Relaxed structures from a DFT study of CH3I adsorbed on Si-terminated PtSi(011) (axes b < a < c)

They can include metastable forms and reference structures, such as a clean host or a free molecule. Learned potentials proposed many of the starting structures, and made any amorphous part.

A slab (CH3IPt48Si48), relaxed in rev-vdW-DF2 with the first 48 atoms held:
101
Lattice="13.2958 0 0 -5.9615 11.8844 0 0 0 25" pbc="T T F"
Si 6.135 1.099 6
Si 12.101 1.52 6
Si 1.321 4.07 6
Si 7.286 4.491 6
Si -3.494 7.041 6
Si 2.472 7.462 6
Si 4.988 10.012 6
Si -2.342 10.433 6
Pt 3.877 0.831 6.859
Pt 8.06 2.352 6.859
Pt -0.938 3.802 6.859
Pt 3.245 5.323 6.859
Pt 7.544 6.773 6.859
Pt -1.569 8.294 6.859
Pt 2.729 9.744 6.859
Pt 6.912 11.265 6.859
Pt 10.164 0.376 7.21
Pt 1.167 1.826 7.21
Pt 5.35 3.347 7.21
Pt 9.648 4.797 7.21
Pt 0.535 6.318 7.21
Pt 4.834 7.768 7.21
Pt -4.279 9.289 7.21
Pt 0.019 10.739 7.21
Si 7.906 0.108 8.069
Si 10.422 2.658 8.069
Si 3.091 3.079 8.069
Si 5.607 5.629 8.069
Si -1.723 6.051 8.069
Si 0.793 8.601 8.069
Si 6.758 9.022 8.069
Si -4.021 11.572 8.069
Si 4.608 0.151 9.099
Si 7.124 2.701 9.099
Si -0.206 3.122 9.099
Si 2.31 5.672 9.099
Si 8.275 6.093 9.099
Si -2.505 8.643 9.099
Si 3.461 9.065 9.099
Si 5.977 11.615 9.099
Pt 0.567 0.984 9.958
Pt 4.866 2.433 9.958
Pt 9.049 3.955 9.958
Pt 0.051 5.405 9.958
Pt 4.234 6.926 9.958
Pt 8.533 8.376 9.958
Pt -0.58 9.897 9.958
Pt 3.719 11.347 9.958
Pt 6.946 0.474 10.271
Pt 11.175 1.966 10.275
Pt 2.141 3.443 10.268
Pt 6.362 4.941 10.266
Pt -2.675 6.415 10.265
Pt 1.546 7.91 10.263
Pt 5.808 9.38 10.264
Pt -3.262 10.884 10.265
Si 2.844 1.3 11.127
Si 8.93 1.663 11.098
Si -1.97 4.273 11.126
Si 4.131 4.609 11.122
Si 6.516 7.24 11.124
Si -0.686 7.585 11.121
Si 1.691 10.21 11.098
Si 7.804 10.55 11.121
Si -0.427 1.223 12.286
Si 5.532 1.647 12.286
Si 8.05 4.211 12.284
Si 0.717 4.613 12.289
Si 3.242 7.16 12.284
Si 9.204 7.593 12.292
Si -1.571 10.139 12.297
Si 4.423 10.532 12.262
Pt 10.535 0.968 13.049
Pt 1.546 2.43 13.045
Pt 10.033 5.406 13.045
Pt 0.915 6.924 13.042
Pt 5.723 3.96 13.05
Pt 5.214 8.364 13.064
Pt -3.899 9.901 13.053
Pt 0.399 11.343 13.08
Pt 3.586 0.43 13.209
Pt 7.837 1.933 13.19
Pt -1.243 3.388 13.204
Pt 3.02 4.873 13.2
Pt 7.247 6.376 13.207
Pt -1.786 7.846 13.203
Pt 2.428 9.339 13.186
Pt 6.7 10.812 13.206
Si 2.668 11.648 13.994
Si 1.308 0.178 14.175
Si 3.821 2.722 14.169
Si 9.777 3.163 14.187
Si -0.994 5.689 14.168
Si 4.963 6.106 14.175
Si 7.501 8.659 14.179
Si 0.149 9.069 14.188
H 5.607 10.856 16.106
H 11.331 0.767 16.201
C 5.22 11.69 16.7
I 3.076 11.41 16.81
H 5.583 11.682 17.732

A slab (CH3IPt48Si48), relaxed in rev-vdW-DF2 with the first 48 atoms held:
101
Lattice="13.2958 0 0 -5.9615 11.8844 0 0 0 25" pbc="T T F"
Si 6.135 1.099 6
Si 12.101 1.52 6
Si 1.321 4.07 6
Si 7.286 4.491 6
Si -3.494 7.041 6
Si 2.472 7.462 6
Si 4.988 10.012 6
Si -2.342 10.433 6
Pt 3.877 0.831 6.859
Pt 8.06 2.352 6.859
Pt -0.938 3.802 6.859
Pt 3.245 5.323 6.859
Pt 7.544 6.773 6.859
Pt -1.569 8.294 6.859
Pt 2.729 9.744 6.859
Pt 6.912 11.265 6.859
Pt 10.164 0.376 7.21
Pt 1.167 1.826 7.21
Pt 5.35 3.347 7.21
Pt 9.648 4.797 7.21
Pt 0.535 6.318 7.21
Pt 4.834 7.768 7.21
Pt -4.279 9.289 7.21
Pt 0.019 10.739 7.21
Si 7.906 0.108 8.069
Si 10.422 2.658 8.069
Si 3.091 3.079 8.069
Si 5.607 5.629 8.069
Si -1.723 6.051 8.069
Si 0.793 8.601 8.069
Si 6.758 9.022 8.069
Si -4.021 11.572 8.069
Si 4.608 0.151 9.099
Si 7.124 2.701 9.099
Si -0.206 3.122 9.099
Si 2.31 5.672 9.099
Si 8.275 6.093 9.099
Si -2.505 8.643 9.099
Si 3.461 9.065 9.099
Si 5.977 11.615 9.099
Pt 0.567 0.984 9.958
Pt 4.866 2.433 9.958
Pt 9.049 3.955 9.958
Pt 0.051 5.405 9.958
Pt 4.234 6.926 9.958
Pt 8.533 8.376 9.958
Pt -0.58 9.897 9.958
Pt 3.719 11.347 9.958
Pt 6.951 0.477 10.265
Pt 11.173 1.971 10.267
Pt 2.137 3.443 10.264
Pt 6.364 4.938 10.269
Pt -2.679 6.416 10.266
Pt 1.539 7.911 10.264
Pt 5.803 9.386 10.268
Pt -3.269 10.883 10.265
Si 2.846 1.302 11.122
Si 8.941 1.64 11.126
Si -1.974 4.274 11.121
Si 4.126 4.607 11.105
Si 6.537 7.244 11.103
Si -0.694 7.585 11.123
Si 1.691 10.218 11.124
Si 7.796 10.553 11.124
Si -0.438 1.225 12.287
Si 5.525 1.652 12.296
Si 8.045 4.195 12.286
Si 0.704 4.622 12.287
Si 3.189 7.188 12.264
Si 9.204 7.596 12.287
Si -1.585 10.145 12.293
Si 4.376 10.565 12.285
Pt 10.534 0.983 13.046
Pt 1.536 2.439 13.044
Pt 5.196 8.365 13.029
Pt -3.912 9.902 13.05
Pt 0.394 11.349 13.049
Pt 5.719 3.953 13.059
Pt 10.023 5.404 13.051
Pt 0.894 6.926 13.057
Pt 3.57 0.434 13.203
Pt 7.832 1.906 13.207
Pt -1.242 3.398 13.198
Pt 3.014 4.873 13.204
Pt 7.262 6.385 13.203
Pt -1.795 7.849 13.207
Pt 2.42 9.35 13.213
Pt 6.68 10.809 13.201
Si 4.971 6.115 14.001
Si 1.288 0.179 14.168
Si 3.8 2.714 14.191
Si 9.773 3.147 14.168
Si -1.016 5.688 14.18
Si 7.48 8.668 14.181
Si 0.133 9.101 14.177
Si 2.668 11.641 14.171
H 2.24 5.697 16.058
H 2.249 7.494 16.296
C 2.528 6.524 16.717
I 4.69 6.486 16.793
H 2.182 6.387 17.745

A slab (CH3IPt48Si48), relaxed in rev-vdW-DF2 with the first 48 atoms held:
101
Lattice="13.2958 0 0 -5.9615 11.8844 0 0 0 25" pbc="T T F"
Si 6.135 1.099 6
Si 12.101 1.52 6
Si 1.321 4.07 6
Si 7.286 4.491 6
Si -3.494 7.041 6
Si 2.472 7.462 6
Si 4.988 10.012 6
Si -2.342 10.433 6
Pt 3.877 0.831 6.859
Pt 8.06 2.352 6.859
Pt -0.938 3.802 6.859
Pt 3.245 5.323 6.859
Pt 7.544 6.773 6.859
Pt -1.569 8.294 6.859
Pt 2.729 9.744 6.859
Pt 6.912 11.265 6.859
Pt 10.164 0.376 7.21
Pt 1.167 1.826 7.21
Pt 5.35 3.347 7.21
Pt 9.648 4.797 7.21
Pt 0.535 6.318 7.21
Pt 4.834 7.768 7.21
Pt -4.279 9.289 7.21
Pt 0.019 10.739 7.21
Si 7.906 0.108 8.069
Si 10.422 2.658 8.069
Si 3.091 3.079 8.069
Si 5.607 5.629 8.069
Si -1.723 6.051 8.069
Si 0.793 8.601 8.069
Si 6.758 9.022 8.069
Si -4.021 11.572 8.069
Si 4.608 0.151 9.099
Si 7.124 2.701 9.099
Si -0.206 3.122 9.099
Si 2.31 5.672 9.099
Si 8.275 6.093 9.099
Si -2.505 8.643 9.099
Si 3.461 9.065 9.099
Si 5.977 11.615 9.099
Pt 0.567 0.984 9.958
Pt 4.866 2.433 9.958
Pt 9.049 3.955 9.958
Pt 0.051 5.405 9.958
Pt 4.234 6.926 9.958
Pt 8.533 8.376 9.958
Pt -0.58 9.897 9.958
Pt 3.719 11.347 9.958
Pt 6.955 0.472 10.267
Pt 11.177 1.968 10.265
Pt 2.139 3.443 10.265
Pt 6.361 4.94 10.264
Pt -2.674 6.408 10.264
Pt 1.55 7.912 10.265
Pt 5.801 9.388 10.269
Pt -3.268 10.881 10.271
Si 2.844 1.302 11.125
Si 8.946 1.637 11.121
Si -1.964 4.266 11.123
Si 4.128 4.614 11.122
Si 6.508 7.239 11.105
Si -0.68 7.579 11.124
Si 1.697 10.213 11.126
Si 7.784 10.577 11.103
Si -0.431 1.235 12.286
Si 5.532 1.643 12.288
Si 8.057 4.188 12.286
Si 0.724 4.618 12.293
Si 3.241 7.165 12.296
Si 9.237 7.559 12.263
Si -1.574 10.134 12.285
Si 4.384 10.557 12.285
Pt 10.539 0.983 13.05
Pt 1.55 2.43 13.048
Pt 5.732 3.952 13.042
Pt 0.914 6.927 13.049
Pt -3.908 9.88 13.034
Pt 0.397 11.342 13.046
Pt 10.029 5.389 13.059
Pt 5.21 8.37 13.063
Pt 3.573 0.418 13.202
Pt 7.835 1.899 13.198
Pt -1.235 3.401 13.207
Pt 3.029 4.871 13.203
Pt 7.246 6.367 13.204
Pt -1.781 7.84 13.213
Pt 2.434 9.341 13.207
Pt 6.69 10.842 13.203
Si 7.477 8.673 13.999
Si 1.299 0.177 14.179
Si 3.823 2.718 14.169
Si 9.779 3.128 14.178
Si -0.978 5.684 14.177
Si 4.965 6.098 14.188
Si 0.156 9.09 14.171
Si 2.673 11.632 14.168
H 8.78 6.191 16.035
H -3.118 7.309 16.313
C 9.237 6.92 16.712
I 7.87 8.596 16.787
H 9.328 6.549 17.737

A slab (CH3IPt48Si48), relaxed in rev-vdW-DF2 with the first 48 atoms held:
101
Lattice="13.2958 0 0 -5.9615 11.8844 0 0 0 25" pbc="T T F"
Si 6.135 1.099 6
Si 12.101 1.52 6
Si 1.321 4.07 6
Si 7.286 4.491 6
Si -3.494 7.041 6
Si 2.472 7.462 6
Si 4.988 10.012 6
Si -2.342 10.433 6
Pt 3.877 0.831 6.859
Pt 8.06 2.352 6.859
Pt -0.938 3.802 6.859
Pt 3.245 5.323 6.859
Pt 7.544 6.773 6.859
Pt -1.569 8.294 6.859
Pt 2.729 9.744 6.859
Pt 6.912 11.265 6.859
Pt 10.164 0.376 7.21
Pt 1.167 1.826 7.21
Pt 5.35 3.347 7.21
Pt 9.648 4.797 7.21
Pt 0.535 6.318 7.21
Pt 4.834 7.768 7.21
Pt -4.279 9.289 7.21
Pt 0.019 10.739 7.21
Si 7.906 0.108 8.069
Si 10.422 2.658 8.069
Si 3.091 3.079 8.069
Si 5.607 5.629 8.069
Si -1.723 6.051 8.069
Si 0.793 8.601 8.069
Si 6.758 9.022 8.069
Si -4.021 11.572 8.069
Si 4.608 0.151 9.099
Si 7.124 2.701 9.099
Si -0.206 3.122 9.099
Si 2.31 5.672 9.099
Si 8.275 6.093 9.099
Si -2.505 8.643 9.099
Si 3.461 9.065 9.099
Si 5.977 11.615 9.099
Pt 0.567 0.984 9.958
Pt 4.866 2.433 9.958
Pt 9.049 3.955 9.958
Pt 0.051 5.405 9.958
Pt 4.234 6.926 9.958
Pt 8.533 8.376 9.958
Pt -0.58 9.897 9.958
Pt 3.719 11.347 9.958
Pt 6.953 0.472 10.265
Pt 11.175 1.969 10.264
Pt 2.141 3.437 10.264
Pt 6.364 4.941 10.265
Pt -2.68 6.417 10.269
Pt 1.547 7.91 10.268
Pt 5.808 9.385 10.267
Pt -3.266 10.881 10.266
Si 2.85 1.295 11.123
Si 8.942 1.642 11.122
Si -1.973 4.268 11.105
Si 4.134 4.608 11.124
Si 6.512 7.242 11.126
Si -0.697 7.605 11.103
Si 1.697 10.215 11.124
Si 7.799 10.551 11.121
Si -0.425 1.216 12.287
Si 5.538 1.646 12.293
Si 8.054 4.194 12.296
Si 0.754 4.588 12.264
Si 3.24 7.163 12.285
Si 9.198 7.586 12.286
Si -1.578 10.147 12.287
Si 4.385 10.556 12.287
Pt 10.546 0.981 13.044
Pt 5.727 3.956 13.049
Pt 0.907 6.91 13.03
Pt 5.211 8.371 13.046
Pt 0.402 11.342 13.05
Pt 1.549 2.418 13.057
Pt 10.024 5.398 13.059
Pt -3.904 9.896 13.051
Pt 3.58 0.429 13.207
Pt 7.843 1.9 13.203
Pt -1.236 3.394 13.204
Pt 3.032 4.869 13.213
Pt 7.247 6.37 13.207
Pt -1.791 7.868 13.204
Pt 2.426 9.332 13.201
Pt 6.688 10.812 13.198
Si -1.004 5.699 14.001
Si 1.298 0.157 14.18
Si 3.834 2.714 14.177
Si 9.778 3.128 14.19
Si 4.968 6.119 14.171
Si 7.486 8.661 14.168
Si 0.153 9.087 14.181
Si 2.676 11.631 14.168
H -0.094 3.088 16.031
H 1.485 3.925 16.331
C 0.484 3.716 16.718
I -0.557 5.612 16.793
H 0.492 3.328 17.741

A slab (CH3IPt48Si48), relaxed in rev-vdW-DF2 with the first 48 atoms held:
101
Lattice="13.2958 0 0 -5.9615 11.8844 0 0 0 25" pbc="T T F"
Si 6.135 1.099 6
Si 12.101 1.52 6
Si 1.321 4.07 6
Si 7.286 4.491 6
Si -3.494 7.041 6
Si 2.472 7.462 6
Si 4.988 10.012 6
Si -2.342 10.433 6
Pt 3.877 0.831 6.859
Pt 8.06 2.352 6.859
Pt -0.938 3.802 6.859
Pt 3.245 5.323 6.859
Pt 7.544 6.773 6.859
Pt -1.569 8.294 6.859
Pt 2.729 9.744 6.859
Pt 6.912 11.265 6.859
Pt 10.164 0.376 7.21
Pt 1.167 1.826 7.21
Pt 5.35 3.347 7.21
Pt 9.648 4.797 7.21
Pt 0.535 6.318 7.21
Pt 4.834 7.768 7.21
Pt -4.279 9.289 7.21
Pt 0.019 10.739 7.21
Si 7.906 0.108 8.069
Si 10.422 2.658 8.069
Si 3.091 3.079 8.069
Si 5.607 5.629 8.069
Si -1.723 6.051 8.069
Si 0.793 8.601 8.069
Si 6.758 9.022 8.069
Si -4.021 11.572 8.069
Si 4.608 0.151 9.099
Si 7.124 2.701 9.099
Si -0.206 3.122 9.099
Si 2.31 5.672 9.099
Si 8.275 6.093 9.099
Si -2.505 8.643 9.099
Si 3.461 9.065 9.099
Si 5.977 11.615 9.099
Pt 0.567 0.984 9.958
Pt 4.866 2.433 9.958
Pt 9.049 3.955 9.958
Pt 0.051 5.405 9.958
Pt 4.234 6.926 9.958
Pt 8.533 8.376 9.958
Pt -0.58 9.897 9.958
Pt 3.719 11.347 9.958
Pt 6.956 0.468 10.264
Pt 11.18 1.97 10.265
Pt 2.131 3.446 10.271
Pt 6.361 4.937 10.274
Pt -2.673 6.414 10.268
Pt 1.548 7.912 10.267
Pt 5.806 9.387 10.264
Pt -3.268 10.88 10.262
Si 2.837 1.297 11.095
Si 8.951 1.638 11.125
Si -1.97 4.27 11.128
Si 4.115 4.636 11.098
Si 6.511 7.244 11.125
Si -0.682 7.58 11.123
Si 1.701 10.211 11.124
Si 7.794 10.556 11.121
Si -0.424 1.227 12.297
Si 5.57 1.618 12.263
Si 8.056 4.194 12.285
Si 0.72 4.618 12.287
Si 3.236 7.183 12.285
Si 9.198 7.583 12.288
Si -1.573 10.13 12.283
Si 4.388 10.567 12.292
Pt 5.722 3.939 13.044
Pt 10.028 5.401 13.046
Pt 5.219 8.38 13.044
Pt -3.901 9.894 13.04
Pt 10.543 0.989 13.054
Pt 1.547 2.43 13.08
Pt 0.91 6.931 13.052
Pt 0.398 11.336 13.063
Pt 3.571 0.423 13.182
Pt 7.846 1.901 13.213
Pt -1.228 3.401 13.21
Pt 3.027 4.906 13.195
Pt 7.237 6.36 13.203
Pt -1.795 7.844 13.2
Pt 2.432 9.349 13.208
Pt 6.695 10.819 13.203
Si 3.82 2.733 13.985
Si 1.295 0.155 14.189
Si 9.789 3.15 14.177
Si -0.993 5.694 14.17
Si 4.962 6.141 14.187
Si 7.488 8.661 14.166
Si 0.148 9.078 14.175
Si 2.681 11.634 14.181
H 6.747 3.196 15.894
I 4.367 2.334 16.754
C 6.219 3.446 16.821
H 5.949 4.505 16.865
H 6.747 3.102 17.715
